Relaxed structures: amorphous Si50La35B15 oxynitride with 8% N

A learned potential made each cell by melting and quenching, and DFT then relaxed it at 0 K.

A cell of the glass, with its volume free (B6La13N5O59Si19), relaxed in r2SCAN+rVV10:
102
Lattice="11.1155 0 0 0 11.1155 0 0 0 11.1155" pbc="T T T"
O 7.699 11.014 0.038
O 2.157 0.178 0.124
La 7.521 6.652 0.133
O 10.964 1.987 0.22
O 1.223 6.634 0.19
O 5.919 1.801 0.316
O 10.354 4.591 0.427
N 8.438 2.472 0.544
B 7.673 3.733 0.469
La 0.622 8.982 0.5
B 10.908 0.653 0.756
O 1.764 4.161 0.812
O 9.737 7.717 0.829
Si 7.281 1.182 0.988
Si 10.008 3.064 1.009
Si 0.613 5.379 0.978
O 6.144 8.904 1.021
Si 4.665 2.462 1.174
La 3.992 7.738 1.306
B 2.948 0.147 1.357
O 7.617 4.437 1.693
O 5.6 6.108 1.762
N 3.556 1.368 1.852
O 0.244 0.422 2.021
B 9.083 8.105 1.968
N 2.902 9.989 1.955
N 5.231 3.412 2.441
O 8.049 7.32 2.427
O 6.946 0.743 2.487
Si 6.174 4.775 2.489
O 10.371 3.085 2.551
O 0.474 5.596 2.609
O 9.246 9.336 2.574
O 0.943 8.157 2.795
La 1.508 2.509 3.204
B 3.248 9.591 3.286
O 4.361 8.795 3.437
La 6.822 9.064 3.448
Si 0.781 6.833 3.68
La 10.926 10.184 3.893
O 6.846 4.987 4.007
La 5.304 1.77 4.144
O 9.207 1.136 4.403
O 2.378 9.834 4.372
La 9.105 3.66 4.497
O 2.102 6.352 4.483
O 4.587 5.82 4.599
O 3.282 2.847 4.788
O 10.715 7.167 4.769
O 0.275 3.277 5.08
O 6.679 11.062 5.085
Si 6.124 5.912 5.178
O 6.62 7.455 5.174
N 1.071 0.798 5.254
Si 8.24 0.342 5.363
O 9 9.957 5.505
Si 3.306 6.11 5.553
O 7.158 2.703 5.748
Si 2.313 10.836 5.683
O 3.832 0.222 5.89
O 9.315 5.294 6.006
Si 0.57 2.144 6.228
Si 10.223 6.571 6.27
Si 3.22 3.173 6.388
O 3.046 4.798 6.513
O 6.161 5.41 6.718
O 3.589 7.242 6.651
O 8.15 0.938 6.919
O 9.228 7.75 6.939
O 1.623 9.894 6.899
B 7.55 2.248 6.958
Si 8.919 9.318 7.036
O 1.912 2.535 7.094
O 4.548 2.64 7.168
O 0.385 6.455 7.219
O 10.474 2.064 7.297
La 5.529 0.319 7.411
O 7.451 9.668 7.541
La 6.154 7.662 7.687
O 10.12 10.143 7.831
O 4.534 9.342 8.01
O 7.292 2.585 8.236
Si 0.621 10.018 8.171
La 2.152 6.901 8.492
La 5.53 4.252 8.807
O 0.857 0.363 8.914
O 3.43 0.195 9.069
La 9.5 1.26 9.132
O 0.841 8.822 9.187
O 2.888 4.95 9.5
O 5.722 6.407 9.518
Si 4.095 9.823 9.476
Si 2.139 0.884 9.786
O 2.081 2.468 9.859
O 7.508 8.599 9.948
O 5.492 10.404 10.09
O 3.341 8.716 10.344
O 7.283 4.346 10.477
Si 2.647 3.81 10.57
Si 6.768 9.695 10.84
O 10.401 10.867 11.011
O 4.15 3.436 11.053

A cell of the glass, with its volume free (B5La14N5O59Si19), relaxed in r2SCAN+rVV10:
102
Lattice="11.2473 0 0 0 11.2473 0 0 0 11.2473" pbc="T T T"
La 8.741 1.191 0.032
Si 0.215 9.027 0.014
O 7.545 10.231 0.039
Si 3.303 5.77 0.465
O 4.941 5.94 0.567
O 11.15 10.464 0.697
O 5.394 9.71 0.781
B 6.495 10.622 0.763
O 9.798 6.214 1.009
La 4.24 2.122 1.061
O 2.88 4.308 1.099
O 0.59 7.87 1.057
O 3.455 10.983 1.17
O 10.016 3.067 1.292
O 7.218 6.148 1.319
O 5.99 3.612 1.371
O 6.381 0.547 1.483
O 2.888 6.915 1.567
B 4.31 10.046 1.628
Si 5.921 5.176 1.663
O 9.221 0.28 2.077
Si 8.649 6.128 2.114
Si 1.475 7.408 2.299
Si 10.606 10.7 2.273
O 10.167 9.161 2.672
Si 9.622 3.352 2.81
O 4.345 9.357 2.806
O 8.677 4.716 2.892
O 0.452 0.296 3.083
O 5.588 5.445 3.237
O 1.041 6.144 3.16
O 8.614 7.253 3.211
O 1.822 8.743 3.179
O 3.474 2.341 3.536
O 7.429 9.317 3.63
La 7.482 0.38 3.714
O 8.645 2.409 3.694
O 10.963 3.628 3.731
Si 9.026 8.808 3.8
La 3.046 5.237 3.926
Si 3.267 8.76 3.927
O 5.704 1.957 4.396
N 3.768 7.301 4.538
La 1.258 1.628 4.648
B 4.374 2.147 4.554
La 6.091 7.593 4.637
O 9.47 10.462 4.612
La 7.102 3.935 4.812
B 11.157 4.493 4.864
O 3.411 9.968 5.03
O 10.178 5.431 5.15
N 9.352 8.184 5.411
N 1.07 4.096 5.594
O 7.643 6.088 5.763
O 3.825 2.249 5.873
Si 9.235 6.551 5.921
O 4.821 4.697 5.968
Si 9.536 9.77 6.099
O 10.974 1.231 6.478
O 1.856 11.214 6.49
Si 2.969 10.029 6.579
O 8.124 10.456 6.684
O 8.156 3.523 6.758
Si 4.236 3.49 6.878
O 5.399 8.286 6.85
Si 1.344 4.481 7.231
N 10.788 9.869 7.18
O 2.409 8.735 7.337
Si 0.43 0.028 7.382
O 1.503 6.09 7.381
O 9.534 6.503 7.507
O 4.244 10.585 7.518
O 2.898 3.986 7.644
O 6.598 0.969 7.909
La 9.721 2.427 7.944
O 5.336 3.204 8.039
La 3.741 6.656 8.033
Si 5.239 9.348 8.031
Si 7.643 10.988 8.141
La 0.245 7.816 8.231
O 0.379 3.811 8.338
La 7.53 5.21 8.327
O 6.685 9.763 8.69
N 0.976 0.48 8.897
O 8.847 0.292 9.031
Si 6.09 2.094 9.004
O 5.786 6.356 9.026
O 4.461 8.767 9.345
O 7.431 2.826 9.603
B 0.782 1.41 9.932
O 10.917 5.928 9.971
La 2.957 10.817 9.962
O 5.051 1.468 10.086
O 8.299 6.606 10.111
O 1.349 9.11 10.128
O 10.797 2.054 10.195
O 2.731 5.909 10.23
O 10.125 8.366 10.536
O 1.868 1.804 10.742
Si 9.775 6.754 10.714
La 6.406 7.881 10.668
La 0.675 4.043 10.935

A cell of the glass, with its volume free (B6La13N5O59Si19), relaxed in r2SCAN+rVV10:
102
Lattice="11.3295 0 0 0 11.3295 0 0 0 11.3295" pbc="T T T"
O 0.363 1.546 0.16
O 1.657 5.791 0.431
O 1.246 10.262 0.434
Si 8.839 5.103 0.505
O 10.392 5.619 0.453
O 9.995 8.545 0.528
La 4.795 2.087 0.65
Si 7.092 7.497 0.735
La 2.045 8.17 0.784
O 7.546 9.066 0.979
N 5.436 7.463 1.087
O 8.704 3.682 1.16
O 8.041 6.333 1.324
O 4.966 10.949 1.316
Si 0.385 5.585 1.435
Si 9.056 9.502 1.498
O 9.268 11.07 1.618
O 2.841 2.9 1.801
La 10.046 2.011 1.883
N 0.464 4.082 2.166
O 0.434 6.939 2.363
Si 4.938 7.706 2.711
O 5.586 2.581 2.823
O 3.325 7.844 2.815
Si 1.909 3.638 2.908
Si 5.21 10.591 2.863
O 9.128 8.916 3.015
O 5.687 9.083 3.158
O 6.475 0.115 3.472
O 8.266 1.85 3.513
Si 6.691 1.753 3.593
O 2.846 4.697 3.749
O 5.392 6.668 3.862
O 3.93 10.876 3.853
La 10.429 7.445 4.098
O 10.732 1.019 4.218
O 1.501 2.628 4.221
La 8.829 10.842 4.514
O 10.278 3.549 4.672
Si 0.038 2.301 4.906
O 9.01 5.878 5.037
La 3.186 6.587 5.043
O 6.261 2.031 5.175
O 10.667 9.539 5.182
La 4.039 3.162 5.251
O 1.812 10.364 5.343
Si 3.394 10.771 5.378
Si 9.355 4.44 5.655
La 6.798 6.617 5.753
O 1.052 7.75 5.809
N 7.72 8.962 5.946
Si 0.719 9.357 5.957
O 3.616 0.83 6.144
O 7.871 3.887 6.088
O 4.866 5.286 6.158
O 4.017 9.451 6.204
O 0.205 2.298 6.533
Si 7.053 2.521 6.497
O 1.901 5.106 6.523
O 8.215 1.424 6.818
O 10.255 4.633 7.023
B 7.345 9.285 7.174
O 3.166 3.304 7.418
B 2.081 4.126 7.483
O 5.901 2.671 7.574
B 3.865 9.227 7.586
O 0.558 9.549 7.579
Si 11.052 3.333 7.722
O 10.062 0.119 7.806
O 3.472 7.916 7.885
O 7.249 6.235 8.098
La 0.773 6.523 8.11
Si 9.021 1.275 8.246
O 6.921 9.52 8.362
N 1.033 3.971 8.523
O 4.044 10.149 8.535
La 3.635 1.205 8.58
O 9.908 2.59 8.602
Si 11.164 10.585 8.611
La 5.191 4.569 8.906
O 2.903 6.003 9.03
B 3.484 7.224 9.156
O 0.989 0.131 9.325
O 9.532 7.33 9.323
O 7.971 1.028 9.424
Si 8.066 6.563 9.423
O 10.242 9.821 9.677
O 5.67 0.707 9.928
B 6.751 1.6 9.866
O 3.801 3.14 10.04
O 0.597 7.828 10.099
O 8.324 5.209 10.281
Si 10.422 8.347 10.308
O 6.582 2.824 10.358
O 7.151 7.513 10.414
N 4.049 7.746 10.365
La 5.657 9.734 10.379
O 2.828 0.93 10.855
Si 1.329 0.33 10.999
La 1.759 3.556 10.95
O 5.014 5.506 11
B 4.754 6.784 11.231

A cell of the glass, with its volume free (B6La13N5O57Si18), relaxed in r2SCAN+rVV10:
99
Lattice="11.0897 0 0 0 11.0897 0 0 0 11.0897" pbc="T T T"
O 2.934 2.098 0.07
O 7.366 9.006 0.097
B 10.954 3.995 0.257
O 10.196 0.281 0.413
O 4.877 7.432 0.374
O 5.499 0.8 0.825
Si 7.081 1.061 0.905
O 9.641 4.255 0.945
Si 8.559 8.274 0.853
B 2.022 2.54 1.041
O 7.517 2.69 1.009
N 0.795 3.242 0.973
O 0.719 6.455 1.159
O 0.949 9.713 1.354
O 3.59 9.847 1.553
Si 10.613 10.474 1.697
O 9.594 9.147 1.846
Si 8.624 3.435 1.928
O 3.3 5.54 1.923
O 8.125 7.099 1.871
O 7.719 0.276 2.126
Si 1.934 6.219 2.25
O 2.401 2.103 2.333
La 5.553 5.959 2.294
Si 2.252 9.329 2.251
La 4.272 0.776 2.774
O 7.87 4.619 2.781
O 2.083 7.797 2.811
O 10.681 0.256 3.023
O 9.366 2.585 3.037
La 10.046 6.722 3.002
La 0.548 2.766 3.488
O 1.111 5.49 3.513
O 5.001 7.883 3.494
O 5.036 3.842 3.633
O 2.202 10.241 3.622
La 8.453 0.624 4.194
O 6.048 1.44 4.186
Si 7.931 4.798 4.423
Si 5.713 2.931 4.735
O 7.27 6.216 4.669
O 9.567 4.821 4.768
Si 4.604 7.715 5.001
O 7.058 9.996 5.097
Si 2.749 10.058 5.138
N 7.209 3.583 5.304
O 10.679 7.489 5.308
O 3.944 11.082 5.281
O 0.089 1.474 5.518
O 4.173 6.247 5.539
O 3.219 8.528 5.46
O 10.032 10.053 5.456
La 1.785 6.255 5.722
B 7.065 8.816 5.668
B 10.114 4.293 6
O 5.86 8.184 6.017
O 0.402 4.308 6.062
O 1.491 10.269 6.115
Si 0.095 11.073 6.067
O 4.893 2.66 6.172
O 8.228 8.245 6.241
Si 9.847 8.569 6.158
O 7.832 1.313 6.594
Si 7.826 2.919 6.807
La 5.696 0.155 6.912
N 9.33 3.685 7.012
La 6.281 5.843 6.974
O 10.796 0.12 7.632
O 10.307 8.736 7.724
Si 5.063 3.047 7.799
O 4.233 4.509 7.834
La 0.121 2.595 8.033
N 6.703 3.451 7.998
O 1.861 5.88 8.101
O 8.105 6.112 8.414
O 6.191 9.881 8.544
B 10.624 10.052 8.5
N 4.415 1.804 8.696
Si 2.951 4.898 8.784
O 5.523 7.039 8.909
La 7.857 8.378 8.924
O 2.256 3.417 9.035
O 1.799 0.868 9.147
O 0.727 9.753 9.253
O 9.437 10.331 9.275
B 1.891 10.531 9.322
Si 3.002 1.968 9.543
O 9.636 2.016 9.576
O 3.058 9.961 9.551
La 8.169 4.373 9.795
La 0.489 6.985 10.034
O 10.915 4.627 10.107
O 3.547 5.623 10.088
Si 9.266 0.581 10.209
Si 5.07 6.332 10.299
O 7.686 0.633 10.55
O 9.514 7.637 10.742
La 5.04 9.694 10.69
O 6.158 5.237 10.841

A cell of the glass, with its volume free (B6La13N5O59Si19), relaxed in r2SCAN+rVV10:
102
Lattice="11.0879 0 0 0 11.0879 0 0 0 11.0879" pbc="T T T"
Si 7.453 0.688 0.023
O 5.534 7.673 0.034
O 7.639 5.732 0.569
Si 1.017 2.281 0.713
O 10.671 1.561 0.758
O 6.713 1.863 0.837
Si 4.184 8.045 0.855
O 8.695 0.112 0.99
Si 10.829 5.101 0.989
O 0.907 3.857 1.135
O 0.631 6.474 1.13
La 7.744 8.551 1.077
O 5.257 4.313 1.177
Si 0.401 8.124 1.196
La 4.836 0.577 1.553
O 9.98 8.397 1.64
O 2.058 1.526 1.715
O 4.302 9.392 1.728
O 3.595 6.937 1.845
Si 9.654 1.018 1.923
La 7.278 3.902 2.125
La 3.335 4.667 2.162
O 9.874 4.889 2.269
O 1.289 8.822 2.341
O 9.094 2.215 2.799
O 6.723 10.516 2.757
O 10.525 11.082 2.889
O 8.168 7.559 3.139
Si 2.247 1.526 3.369
B 6.933 0.407 3.63
N 6.185 1.673 3.587
O 3.192 2.764 3.616
O 3.036 0.121 3.681
La 3.057 8.572 3.815
O 5.054 4.69 3.983
B 10.92 0.576 4.076
O 0.78 1.581 4.091
O 1.313 6.871 4.122
La 10.366 8.369 4.099
B 7.506 7.719 4.295
La 10.026 4.182 4.481
O 7.628 4.805 4.46
O 6.239 7.128 4.471
O 7.774 0.214 4.756
B 6.145 2.232 4.785
Si 6.193 5.496 4.798
B 3.739 0.125 5.014
O 1.698 4.46 5.055
O 10.309 0.147 5.199
O 4.534 10.136 5.155
O 8.088 8.471 5.276
Si 1.864 6.042 5.376
O 10.065 6.349 5.5
O 3.472 6.543 5.515
O 1.306 9.187 5.624
O 9.061 2.457 5.742
Si 8.934 0.854 5.753
O 3.448 1.155 5.791
O 6.044 2.663 5.971
La 3.64 3.38 6.002
O 5.713 5.51 6.388
La 6.591 9.749 6.439
N 1.264 6.335 6.933
Si 4.467 6.511 6.9
Si 10.676 6.623 6.975
O 8.47 0.355 7.2
Si 0.81 9.315 7.158
O 4.903 7.992 7.332
O 10.593 8.225 7.346
O 0.309 10.746 7.64
O 5.306 0.363 7.994
La 7.699 2.767 7.974
N 3.698 5.511 8.039
O 10.068 5.484 7.977
Si 2.049 5.694 8.31
O 3.237 2.28 8.391
O 1.952 8.936 8.359
O 7.237 8.799 8.529
O 9.991 2.881 8.691
N 1.275 4.204 8.733
Si 4.636 1.499 8.961
Si 10.653 4.309 9.007
O 5.613 2.798 9.086
O 7.614 4.813 9.228
La 10.219 0.394 9.324
B 8.334 8.578 9.317
La 5.054 9.5 9.356
Si 2.355 3.131 9.5
O 1.635 6.634 9.583
O 8.046 1.24 9.745
O 8.579 7.28 9.847
Si 1.814 8.21 9.795
O 9.038 9.554 9.915
La 5.35 4.992 10.108
O 4.212 0.694 10.307
O 1.406 2.006 10.261
Si 8.49 5.7 10.28
N 10.067 4.956 10.54
O 3.242 3.864 10.62
O 3.215 8.429 10.614
O 0.669 8.765 10.785
O 6.481 10.468 11.043

A cell of the glass, with its volume free (B5La14N5O59Si19), relaxed in r2SCAN+rVV10:
102
Lattice="11.2809 0 0 0 11.2809 0 0 0 11.2809" pbc="T T T"
O 0.756 7.727 0.079
O 3.972 3.413 0.447
O 8.019 9.525 0.623
O 7.845 5.359 0.751
Si 5.08 7.771 0.989
O 4.951 9.337 1.004
O 10.681 3.217 1.112
La 11.014 5.577 1.105
Si 9.313 10.398 1.093
La 6.323 11.103 1.148
La 1.051 9.923 1.374
O 0.851 0.87 1.517
B 6.853 5.748 1.571
O 8.677 0.51 1.707
O 1.942 5.506 1.709
O 6.447 7.136 1.658
Si 0.246 2.216 2.026
La 8.357 3.088 1.991
O 3.928 7.243 2.047
O 10.189 9.724 2.319
O 6.229 2.015 2.357
O 6.21 4.922 2.454
La 4.052 3.332 2.72
Si 2.616 6.513 2.719
O 3.461 1.09 2.875
O 9.507 5.09 3.021
O 1.293 3.085 3.06
O 1.594 7.737 3.214
O 10.593 2.077 3.461
O 2.247 10.156 3.685
N 6.5 11.037 3.767
Si 6.453 1.463 3.913
O 3.272 5.738 3.997
La 5.562 6.779 4.024
Si 3.042 0.258 4.149
B 0.337 2.847 4.091
La 9.169 10.748 4.267
O 7.935 1.929 4.42
Si 9.41 5.838 4.438
O 8.366 7.144 4.36
B 5.521 10.274 4.408
Si 1.601 8.828 4.491
O 5.279 2.215 4.742
O 5.541 8.959 4.761
O 0.162 9.336 4.963
O 4.33 10.91 4.954
O 10.832 6.2 5.065
O 2.142 0.994 5.315
N 0.417 3.205 5.433
O 5.855 4.966 5.37
O 8.53 4.868 5.503
B 8.107 7.88 5.586
O 2.496 8.261 5.71
O 8.603 9.077 5.798
La 1.508 5.619 6.009
O 10.126 0.455 6.076
Si 1.693 2.361 6.151
O 2.93 3.398 6.316
Si 7.151 5.387 6.263
La 9.34 2.544 6.446
N 7.204 7.101 6.468
La 5.179 3.006 6.878
La 4.357 9.57 6.954
La 0.151 10.207 7.134
O 1.127 1.798 7.603
O 6.868 4.611 7.623
O 5.074 0.668 7.665
Si 6.644 7.702 8.019
O 6.327 9.26 7.985
O 9.762 4.134 8.101
O 0.927 5.231 8.085
O 2.498 10.478 8.057
O 7.712 2.154 8.222
O 5.054 7.07 8.184
O 9.75 10.144 8.75
O 0.488 8.334 8.783
Si 11.002 4.683 9.013
Si 5.303 0.874 9.227
Si 1.37 2.223 9.174
O 7.608 7.138 9.175
O 2.822 2.9 9.277
O 5.242 2.507 9.529
O 4.357 4.922 9.478
Si 4.25 6.537 9.505
O 2.755 7.136 9.483
Si 2.604 10.902 9.596
Si 7.973 1.575 9.695
O 0.296 3.256 9.728
La 8.016 4.731 9.676
O 9.44 0.93 9.837
O 1.492 0.768 9.93
B 9.907 10.912 9.879
O 6.717 0.457 9.96
Si 1.523 8.092 9.974
La 9.608 8.135 10.034
O 4.109 0.107 10.065
Si 4.048 3.462 10.16
N 10.264 5.683 10.17
O 2.258 9.556 10.466
O 4.975 7.035 10.846
O 7.843 2.662 10.897
N 10.41 10.328 11.079
